Relaxed surfaces of ScMg3O4 (Pm-3m)

Miller indices refer to the conventional cell with roughly a = 4.3 Å. A slab's termination, or an adsorbate's site, needn't be the most stable one. Unless it was free, the lattice is the bulk crystal's, which may come from another functional.

A (100) slab (6 Mg, 8 O and 2 Sc atoms), relaxed in r2SCAN with the first 8 atoms held:
16
Lattice="4.3192 0 0 0 4.3192 0 0 0 21.3789" pbc="T T F"
Mg 2.16 0 6.098
Mg 0 2.16 6.098
O 0 0 6.299
O 2.16 2.16 6.307
Sc 0 0 8.36
O 2.16 0 8.36
O 0 2.16 8.36
Mg 2.16 2.16 8.36
O 0 0 10.468
Mg 2.16 0 10.534
Mg 0 2.16 10.534
O 2.16 2.16 10.467
O 2.16 0 12.56
O 0 2.16 12.56
Mg 2.16 2.16 12.668
Sc 0 0 12.967

A (100) slab (6 Mg, 8 O and 2 Sc atoms), relaxed in r2SCAN with the first 8 atoms held:
16
Lattice="4.3192 0 0 0 4.3192 0 0 0 21.3789" pbc="T T F"
Sc 0 0 5.945
Mg 2.16 2.16 6.209
O 2.16 0 6.317
O 0 2.16 6.317
O 0 0 8.36
Mg 2.16 0 8.36
Mg 0 2.16 8.36
O 2.16 2.16 8.36
Sc 0 0 10.528
O 2.16 0 10.455
O 0 2.16 10.455
Mg 2.16 2.16 10.517
O 0 0 12.576
O 2.16 2.16 12.555
Mg 2.16 0 12.798
Mg 0 2.16 12.798

A (100) slab with Cl added as an adsorbate (1 Cl, 12 Mg, 16 O and 4 Sc atoms), relaxed in r2SCAN with the first 16 atoms held:
33
Lattice="4.3192 4.3192 0 -4.3192 4.3192 0 0 0 21.3789" pbc="T T F"
Sc 0 0 5.945
Sc 0 4.319 5.945
Mg -2.16 2.16 6.209
Mg 2.16 2.16 6.209
O 0 2.16 6.317
O -2.16 4.319 6.317
O 2.16 4.319 6.317
O 0 6.479 6.317
O 0 0 8.36
O -2.16 2.16 8.36
Mg 0 2.16 8.36
O 2.16 2.16 8.36
Mg -2.16 4.319 8.36
O 0 4.319 8.36
Mg 2.16 4.319 8.36
Mg 0 6.479 8.36
O 0.004 2.161 10.445
O 2.159 4.315 10.445
Sc -0.017 0.017 10.507
Mg -2.154 2.154 10.491
Mg 2.147 2.172 10.536
O -2.148 4.335 10.465
Sc 0.023 4.296 10.546
O -0.016 6.468 10.465
O -2.202 2.202 12.482
O -4.267 4.267 12.518
O -0.003 4.323 12.642
O -2.156 6.475 12.626
Mg -2.168 4.307 12.661
Mg 0.012 6.487 12.661
Mg -0.054 2.112 12.96
Mg 2.208 4.373 12.96
Cl -1.074 1.074 15.01

A (100) slab with Cl added as an adsorbate (1 Cl, 12 Mg, 16 O and 4 Sc atoms), relaxed in r2SCAN with the first 16 atoms held:
33
Lattice="4.3192 4.3192 0 -4.3192 4.3192 0 0 0 21.3789" pbc="T T F"
Mg 0 2.16 6.098
Mg -2.16 4.319 6.098
Mg 2.16 4.319 6.098
Mg 0 6.479 6.098
O 0 0 6.299
O -2.16 2.16 6.307
O 2.16 2.16 6.307
O 0 4.319 6.299
Sc 0 0 8.36
Mg -2.16 2.16 8.36
O 0 2.16 8.36
Mg 2.16 2.16 8.36
O -2.16 4.319 8.36
Sc 0 4.319 8.36
O 2.16 4.319 8.36
O 0 6.479 8.36
O 0 0 10.502
O -2.16 2.16 10.469
Mg 0 2.159 10.523
O 2.16 2.16 10.469
Mg -2.161 4.319 10.523
O 0 4.319 10.477
Mg 2.161 4.319 10.523
Mg 0 6.48 10.523
Mg -2.159 2.16 12.622
O 0 2.177 12.558
Mg 2.159 2.16 12.622
O -2.142 4.319 12.559
O 2.142 4.319 12.559
O 0 6.462 12.56
Sc 0 4.32 12.875
Sc 0 0 12.956
Cl 0 0.009 15.267

A (100) slab with Cl added as an adsorbate (1 Cl, 12 Mg, 16 O and 4 Sc atoms), relaxed in r2SCAN with the first 16 atoms held:
33
Lattice="4.3192 4.3192 0 -4.3192 4.3192 0 0 0 21.3789" pbc="T T F"
Sc 0 0 5.945
Sc 0 4.319 5.945
Mg -2.16 2.16 6.209
Mg 2.16 2.16 6.209
O 0 2.16 6.317
O -2.16 4.319 6.317
O 2.16 4.319 6.317
O 0 6.479 6.317
O 0 0 8.36
O -2.16 2.16 8.36
Mg 0 2.16 8.36
O 2.16 2.16 8.36
Mg -2.16 4.319 8.36
O 0 4.319 8.36
Mg 2.16 4.319 8.36
Mg 0 6.479 8.36
O 0 6.478 10.448
O 0 2.161 10.452
O -2.159 4.319 10.472
Sc 0 4.337 10.518
O 2.159 4.319 10.472
Mg -2.153 6.479 10.506
Mg 2.153 6.479 10.506
Sc 0 8.621 10.517
O -2.119 2.159 12.539
O 2.119 2.159 12.539
O 0 0.044 12.568
Mg 0 2.16 12.644
O 0 4.28 12.574
Mg -2.164 4.318 12.728
Mg 2.164 4.318 12.728
Mg 0 6.476 12.937
Cl 0 6.531 15.204
